Relaxed structures: Fd-3m ZrW2(110) on Fm-3m TiN(100)

2 cells of ZrW2(110) on 9 of TiN(100), with [1-12] along [011]; the film is strained by +2.2% and −3.6% in the plane and +0.7% along its normal. The learned potential PET-MAD placed the film on the substrate, for up to three pairs of terminations. DFT then relaxed up to 6 Å on each side of the interface, with the rest of the substrate held and the rest of the film rigid, and the same atoms of each slab alone.

The strained slab of Fd-3m ZrW2(110) alone (40 W and 20 Zr atoms), relaxed in r2SCAN+rVV10:
60
Lattice="-8.9787 0 0 -2.9929 -8.9787 0 0 0 25.6" pbc="T T F"
W -3.007 -8.219 6.835
W -6 -3.729 6.835
Zr -7.439 -6.492 6.889
W -4.503 -5.974 6.893
Zr -10.547 -5.456 6.889
Zr -1.453 -2.002 6.889
W -7.496 -1.484 6.893
Zr -4.562 -0.966 6.889
W -9.76 -8.221 8.112
W -5.233 -8.216 8.112
W -8.226 -3.727 8.112
W -3.774 -3.731 8.112
W -7.496 -8.218 9.459
Zr -3.019 -6.555 9.477
W -8.993 -5.973 9.465
Zr -5.987 -5.392 9.477
W -1.51 -3.729 9.459
Zr -6.013 -2.066 9.477
W -3.007 -1.484 9.465
Zr -8.98 -0.903 9.477
W -9.734 -8.214 10.852
W -5.259 -8.222 10.852
W -8.252 -3.733 10.852
W -3.748 -3.725 10.852
W -3.008 -8.219 12.197
Zr -7.492 -6.538 12.196
W -4.503 -5.974 12.195
Zr -10.492 -5.408 12.197
W -6.001 -3.729 12.197
Zr -1.507 -2.049 12.196
W -7.496 -1.485 12.195
Zr -4.506 -0.918 12.197
W -9.742 -8.219 13.549
W -3.756 -3.73 13.549
W -5.253 -8.216 13.552
W -8.245 -3.727 13.552
W -7.495 -8.219 14.898
Zr -3.005 -6.53 14.928
W -8.991 -5.975 14.89
Zr -6 -5.42 14.93
W -1.509 -3.73 14.898
Zr -5.998 -2.04 14.928
W -3.005 -1.486 14.89
Zr -8.993 -0.93 14.93
W -9.745 -8.208 16.263
W -5.242 -8.231 16.26
W -8.235 -3.742 16.26
W -3.759 -3.719 16.263
Zr -7.478 -6.527 17.545
Zr -10.499 -5.425 17.543
Zr -1.492 -2.038 17.545
Zr -4.514 -0.936 17.543
W -3.002 -8.225 17.721
W -4.5 -5.98 17.666
W -5.995 -3.735 17.721
W -7.492 -1.491 17.666
W -5.402 -8.263 18.736
W -9.579 -8.182 18.735
W -8.395 -3.773 18.736
W -3.594 -3.693 18.735

The interface (54 N, 54 Ti, 40 W and 20 Zr atoms), relaxed in r2SCAN+rVV10:
168
Lattice="-8.9787 0 0 -2.9929 -8.9787 0 0 0 38.4" pbc="T T F"
N -8.977 -5.986 6.921
N -5.984 -5.986 6.921
N -2.992 -5.986 6.921
N -8.977 -2.993 6.921
N -5.984 -2.993 6.921
N -2.992 -2.993 6.921
N -8.977 0 6.921
N -5.984 0 6.921
N -2.991 0 6.921
Ti -10.475 -7.485 7.104
Ti -7.482 -7.485 7.104
Ti -4.489 -7.485 7.104
Ti -7.482 -4.492 7.104
Ti -4.489 -4.492 7.104
Ti -1.496 -4.492 7.104
Ti -7.482 -1.499 7.104
Ti -4.489 -1.499 7.104
Ti -1.496 -1.499 7.104
N -10.475 -7.484 9.085
N -7.482 -7.484 9.085
N -4.49 -7.484 9.085
Ti -8.981 -5.988 9.105
Ti -5.988 -5.988 9.105
Ti -2.995 -5.988 9.105
N -7.482 -4.491 9.085
N -4.49 -4.491 9.085
N -1.497 -4.491 9.085
Ti -8.981 -2.995 9.105
Ti -5.988 -2.995 9.105
Ti -2.995 -2.995 9.105
N -7.483 -1.498 9.085
N -4.49 -1.498 9.085
N -1.497 -1.498 9.085
Ti -5.988 -0.002 9.105
Ti -2.995 -0.002 9.105
Ti -0.002 -0.002 9.105
Ti -10.478 -7.482 11.185
Ti -7.485 -7.482 11.185
Ti -4.492 -7.482 11.185
N -8.979 -5.987 11.214
N -5.986 -5.987 11.214
N -2.993 -5.987 11.214
Ti -7.485 -4.49 11.185
Ti -4.492 -4.49 11.185
Ti -1.499 -4.49 11.185
N -8.979 -2.994 11.214
N -5.986 -2.994 11.214
N -2.993 -2.994 11.214
Ti -7.485 -1.497 11.185
Ti -4.492 -1.497 11.185
Ti -1.499 -1.497 11.185
N -5.986 -0.001 11.214
N -2.993 -0.001 11.214
N -0.001 -0.001 11.214
Ti -11.964 -8.963 13.318
Ti -8.984 -8.976 13.313
N -10.476 -7.477 13.29
N -7.484 -7.48 13.321
N -4.491 -7.48 13.317
Ti -8.985 -5.992 13.313
Ti -5.982 -5.98 13.313
Ti -2.994 -5.986 13.316
N -7.483 -4.493 13.321
N -4.491 -4.496 13.29
N -1.497 -4.492 13.317
Ti -8.983 -2.993 13.334
Ti -5.984 -2.997 13.313
Ti -3.003 -3.009 13.317
N -7.483 -1.495 13.279
N -4.492 -1.499 13.279
N -1.498 -1.497 13.283
Ti -2.991 -0.002 13.334
N -8.978 -8.978 15.426
N -5.987 -8.973 15.419
N -2.995 -8.971 15.411
Ti -10.457 -7.472 15.398
Ti -4.51 -4.5 15.399
N -8.98 -3 15.419
N -5.989 -2.995 15.426
N -2.994 -3.001 15.411
Ti -7.474 -1.512 15.376
Ti -4.5 -1.482 15.376
Ti -1.498 -1.497 15.384
Ti -4.497 -7.454 15.48
Ti -7.485 -7.45 15.495
N -8.98 -5.989 15.483
N -5.987 -5.984 15.483
N -2.994 -5.986 15.471
Ti -10.47 -4.518 15.48
Ti -7.483 -4.523 15.494
Ti -8.972 -2.879 17.448
Ti -3.002 -0.114 17.448
N -10.477 -7.491 17.477
N -4.488 -7.513 17.55
N -4.489 -4.482 17.477
N -1.5 -4.459 17.55
Ti -3.09 -2.982 17.469
Ti -5.922 -2.931 17.519
N -7.49 -1.489 17.481
N -4.484 -1.504 17.481
N -1.498 -1.497 17.501
Ti -6.052 -0.063 17.519
Ti -8.884 -0.012 17.469
N -7.487 -7.499 17.553
Ti -2.994 -5.986 17.647
N -7.48 -4.473 17.553
Ti -9.061 -6.05 17.662
Ti -5.905 -5.923 17.661
W -4.272 -7.932 19.523
W -7.713 -7.849 19.543
W -7.252 -4.123 19.543
W -1.715 -4.039 19.523
W -10.447 -8.214 20.61
W -4.515 -3.756 20.61
W -5.984 -1.496 20.654
W -2.992 -5.986 20.767
Zr -8.943 -2.031 20.784
Zr -3.027 -0.961 20.785
Zr -5.962 -6.424 21.032
Zr -9.001 -5.547 21.033
W -8.238 -8.256 22.142
W -3.711 -8.245 22.132
W -6.724 -3.715 22.14
W -2.273 -3.726 22.133
W -5.98 -8.233 23.523
Zr -10.487 -6.566 23.525
Zr -4.475 -5.405 23.525
W -8.982 -3.738 23.523
Zr -4.492 -2.05 23.451
W -1.495 -1.496 23.482
Zr -7.478 -0.942 23.451
W -7.481 -5.985 23.575
W -8.23 -8.228 24.871
W -3.74 -8.232 24.869
W -6.733 -3.742 24.869
W -2.244 -3.739 24.871
W -10.475 -8.231 26.224
Zr -5.98 -6.55 26.223
W -2.991 -5.986 26.222
Zr -8.98 -5.42 26.224
W -4.489 -3.742 26.224
Zr -8.973 -2.061 26.223
W -5.984 -1.497 26.222
Zr -2.994 -0.931 26.224
W -8.225 -8.229 27.562
W -3.742 -8.231 27.564
W -6.735 -3.741 27.564
W -2.239 -3.74 27.562
Zr -10.489 -6.571 28.934
Zr -4.469 -5.405 28.934
Zr -4.504 -2.081 28.934
Zr -7.462 -0.916 28.934
W -5.984 -8.231 28.951
W -7.478 -5.987 28.951
W -8.977 -3.742 28.951
W -1.492 -1.497 28.951
W -8.232 -8.218 30.343
W -3.729 -8.246 30.344
W -6.722 -3.757 30.344
W -2.246 -3.729 30.343
Zr -5.936 -6.527 31.456
W -2.986 -5.988 31.476
Zr -9.019 -5.444 31.456
Zr -8.928 -2.038 31.456
W -5.979 -1.498 31.476
Zr -3.033 -0.954 31.456
W -10.468 -8.233 31.556
W -4.482 -3.744 31.556

The strained slab of Fd-3m ZrW2(110) alone (40 W and 20 Zr atoms), relaxed in r2SCAN+rVV10:
60
Lattice="-8.9787 0 0 -2.9929 -8.9787 0 0 0 25.6" pbc="T T F"
W -8.109 -8.233 6.834
W -3.86 -8.22 6.834
W -6.853 -3.73 6.834
W -2.123 -3.744 6.834
W -10.474 -8.226 7.923
W -2.992 -5.982 7.917
W -4.488 -3.737 7.923
W -5.985 -1.492 7.916
Zr -5.99 -6.541 8.028
Zr -8.973 -5.423 8.028
Zr -8.983 -2.051 8.028
Zr -2.987 -0.934 8.028
W -8.236 -8.226 9.328
W -3.734 -8.227 9.327
W -6.726 -3.738 9.327
W -2.25 -3.737 9.327
W -5.985 -8.227 10.705
Zr -10.479 -6.537 10.671
W -7.481 -5.982 10.708
Zr -4.484 -5.427 10.671
W -8.978 -3.737 10.705
Zr -4.493 -2.047 10.671
W -1.496 -1.493 10.708
Zr -7.477 -0.938 10.671
W -3.74 -8.228 12.049
W -6.733 -3.739 12.049
W -8.229 -8.225 12.051
W -2.244 -3.736 12.051
W -10.474 -8.227 13.404
Zr -5.98 -6.547 13.403
W -2.991 -5.983 13.402
Zr -8.98 -5.417 13.404
W -4.489 -3.738 13.404
Zr -8.973 -2.058 13.403
W -5.984 -1.494 13.402
Zr -2.994 -0.927 13.404
W -8.224 -8.226 14.742
W -3.742 -8.227 14.744
W -6.735 -3.738 14.744
W -2.239 -3.736 14.742
W -5.984 -8.228 16.131
Zr -10.489 -6.567 16.114
W -7.478 -5.983 16.131
Zr -4.468 -5.402 16.114
W -8.977 -3.738 16.131
Zr -4.503 -2.078 16.114
W -1.492 -1.494 16.131
Zr -7.461 -0.912 16.114
W -8.231 -8.214 17.523
W -3.729 -8.242 17.523
W -6.722 -3.753 17.523
W -2.246 -3.725 17.523
Zr -5.935 -6.524 18.636
Zr -9.019 -5.44 18.636
Zr -8.928 -2.034 18.636
Zr -3.033 -0.951 18.636
W -10.468 -8.23 18.736
W -2.986 -5.984 18.655
W -4.482 -3.741 18.736
W -5.979 -1.495 18.655

The interface (54 N, 54 Ti, 40 W and 20 Zr atoms), relaxed in r2SCAN+rVV10:
168
Lattice="-8.9787 0 0 -2.9929 -8.9787 0 0 0 38.4" pbc="T T F"
N -8.977 -5.986 6.63
N -5.984 -5.986 6.63
N -2.992 -5.986 6.63
N -8.977 -2.993 6.63
N -5.984 -2.993 6.63
N -2.992 -2.993 6.63
N -8.977 0 6.63
N -5.984 0 6.63
N -2.991 0 6.63
Ti -10.475 -7.485 6.812
Ti -7.482 -7.485 6.812
Ti -4.489 -7.485 6.812
Ti -7.482 -4.492 6.812
Ti -4.489 -4.492 6.812
Ti -1.496 -4.492 6.812
Ti -7.482 -1.499 6.812
Ti -4.489 -1.499 6.812
Ti -1.496 -1.499 6.812
N -10.475 -7.484 8.793
N -7.482 -7.484 8.793
N -4.49 -7.484 8.793
Ti -8.981 -5.988 8.813
Ti -5.988 -5.988 8.813
Ti -2.995 -5.988 8.813
N -7.482 -4.491 8.793
N -4.49 -4.491 8.793
N -1.497 -4.491 8.793
Ti -8.981 -2.995 8.813
Ti -5.988 -2.995 8.813
Ti -2.995 -2.995 8.813
N -7.483 -1.498 8.793
N -4.49 -1.498 8.793
N -1.497 -1.498 8.793
Ti -5.988 -0.002 8.813
Ti -2.995 -0.002 8.813
Ti -0.002 -0.002 8.813
Ti -10.478 -7.482 10.893
Ti -7.485 -7.482 10.893
Ti -4.492 -7.482 10.893
N -8.979 -5.987 10.922
N -5.986 -5.987 10.922
N -2.993 -5.987 10.922
Ti -7.485 -4.49 10.893
Ti -4.492 -4.49 10.893
Ti -1.499 -4.49 10.893
N -8.979 -2.994 10.922
N -5.986 -2.994 10.922
N -2.993 -2.994 10.922
Ti -7.485 -1.497 10.893
Ti -4.492 -1.497 10.893
Ti -1.499 -1.497 10.893
N -5.986 -0.001 10.922
N -2.993 -0.001 10.922
N -0.001 -0.001 10.922
Ti -5.97 -8.965 13.024
N -10.477 -7.489 13.009
N -7.478 -7.481 13.026
N -4.493 -7.487 13.021
Ti -8.971 -5.989 13.037
Ti -5.988 -5.978 13.026
Ti -3.012 -6.002 13.027
N -7.484 -4.496 13.021
N -4.496 -4.492 13.008
N -1.5 -4.493 12.991
Ti -8.972 -2.982 13.026
Ti -6.002 -3.008 13.032
Ti -2.998 -2.991 13.014
N -7.487 -1.501 13.015
N -4.49 -1.496 12.992
N -1.497 -1.493 13.001
Ti -8.979 -0.009 13.021
Ti -5.998 -0.011 13.031
N -5.975 -8.971 15.144
Ti -10.484 -7.491 15.125
N -8.976 -6.004 15.125
N -2.999 -5.991 15.095
Ti -7.506 -4.511 15.139
Ti -4.482 -4.477 15.127
Ti -1.505 -4.485 15.099
N -6.005 -3 15.146
N -2.994 -2.987 15.13
Ti -7.509 -1.511 15.134
Ti -4.482 -1.497 15.108
Ti -1.493 -1.495 15.104
N -5.998 -0.013 15.1
Ti -7.465 -7.498 15.161
Ti -4.49 -7.477 15.151
N -5.99 -5.988 15.183
N -8.99 -3 15.156
N -0.006 -0.003 15.198
Ti -3.068 -6.064 17.109
N -1.527 -4.519 17.074
N -4.509 -1.46 17.074
Ti -6.116 -0.013 17.112
Ti -5.871 -8.889 17.228
Ti -8.921 -6.088 17.165
Ti -6.012 -3.081 17.195
Ti -2.972 -2.902 17.226
N -1.496 -1.489 17.236
N -10.46 -7.523 17.329
N -7.44 -7.478 17.33
Ti -5.975 -5.923 17.317
N -4.517 -4.453 17.285
Ti -8.992 -2.955 17.253
N -7.518 -1.548 17.331
N -4.457 -7.439 17.373
N -7.538 -4.535 17.402
Ti -0.027 -0.05 17.381
W -1.743 -4.863 18.973
W -4.741 -1.115 18.971
W -7.159 -7.355 19.582
W -8.187 -4.861 19.577
Zr -10.027 -7.658 19.827
Zr -7.159 -1.972 19.791
Zr -4.191 -6.895 19.857
Zr -4.12 -3.593 19.993
W -2.518 -0.654 20.035
W -1 -2.751 20.112
W -6.279 -5.122 21.203
W -0.276 -0.483 21.221
W -1.702 -5.021 21.446
W -4.762 -0.514 21.415
Zr -5.515 -7.847 22.62
W -2.523 -7.265 22.63
Zr -8.473 -6.681 22.587
W -4.061 -5.066 22.639
Zr -8.451 -3.314 22.61
W -5.523 -2.798 22.645
W -7.035 -0.527 22.624
Zr -2.523 -2.233 22.678
W -6.262 -5.027 23.993
W -1.763 -5.033 24.014
W -4.775 -0.526 24.021
W -0.269 -0.526 24.003
Zr -9.991 -7.832 25.36
W -7.002 -7.268 25.36
Zr -4.012 -6.702 25.362
W -8.5 -5.023 25.361
Zr -4.005 -3.343 25.36
W -1.016 -2.779 25.36
Zr -7.005 -2.212 25.362
W -2.514 -0.534 25.361
W -6.258 -5.026 26.704
W -1.765 -5.025 26.702
W -4.758 -0.536 26.702
W -0.272 -0.537 26.704
Zr -5.494 -7.83 28.094
W -2.519 -7.29 28.067
Zr -8.471 -6.696 28.078
W -4.035 -5.028 28.066
Zr -8.487 -3.341 28.094
W -5.512 -2.8 28.067
Zr -2.485 -2.207 28.078
W -7.028 -0.539 28.066
W -1.749 -5.041 29.363
W -4.742 -0.551 29.363
W -6.264 -5.016 29.513
W -0.278 -0.526 29.513
Zr -9.94 -7.79 30.652
W -7.014 -7.247 30.721
Zr -3.981 -6.643 30.658
Zr -3.954 -3.301 30.652
W -1.028 -2.758 30.721
Zr -6.974 -2.153 30.658
W -8.448 -5.023 30.81
W -2.462 -0.533 30.81
W -1.768 -5.021 31.836
W -4.761 -0.531 31.836

The strained slab of Fd-3m ZrW2(110) alone (40 W and 20 Zr atoms), relaxed in r2SCAN+rVV10:
60
Lattice="-8.9787 0 0 -2.9929 -8.9787 0 0 0 26.88" pbc="T T F"
W -1.836 -5.009 6.901
W -4.829 -0.519 6.901
W -7.046 -7.259 8.04
Zr -4.043 -6.667 8.034
W -8.505 -5.011 8.001
W -1.061 -2.769 8.04
Zr -7.035 -2.178 8.034
W -2.52 -0.522 8.001
Zr -9.989 -7.78 8.092
Zr -4.003 -3.291 8.092
W -6.32 -5.048 9.3
W -0.334 -0.559 9.3
W -1.795 -5.031 9.411
W -4.788 -0.542 9.411
Zr -5.542 -7.846 10.694
W -2.564 -7.277 10.72
Zr -8.527 -6.711 10.72
W -4.074 -5.037 10.719
Zr -8.534 -3.356 10.694
W -5.557 -2.788 10.72
Zr -2.541 -2.222 10.72
W -7.066 -0.547 10.719
W -6.302 -5.033 12.082
W -1.807 -5.034 12.085
W -4.8 -0.545 12.085
W -0.316 -0.543 12.082
Zr -10.041 -7.848 13.44
W -7.051 -7.284 13.439
Zr -4.061 -6.718 13.441
W -8.549 -5.039 13.441
Zr -4.055 -3.358 13.44
W -1.065 -2.795 13.439
Zr -7.054 -2.228 13.441
W -2.563 -0.55 13.441
W -6.308 -5.042 14.783
W -1.815 -5.041 14.781
W -4.808 -0.552 14.781
W -0.322 -0.553 14.783
W -2.569 -7.306 16.146
W -4.084 -5.044 16.146
W -5.562 -2.816 16.146
W -7.077 -0.555 16.146
Zr -5.543 -7.846 16.173
Zr -8.52 -6.712 16.157
Zr -8.536 -3.357 16.173
Zr -2.534 -2.223 16.157
W -1.799 -5.057 17.442
W -4.792 -0.567 17.442
W -6.313 -5.032 17.593
W -0.327 -0.542 17.593
Zr -9.989 -7.806 18.732
Zr -4.031 -6.658 18.738
Zr -4.003 -3.316 18.732
Zr -7.024 -2.169 18.738
W -7.063 -7.263 18.8
W -1.078 -2.773 18.8
W -8.497 -5.039 18.89
W -2.512 -0.549 18.89
W -1.818 -5.037 19.915
W -4.81 -0.547 19.915
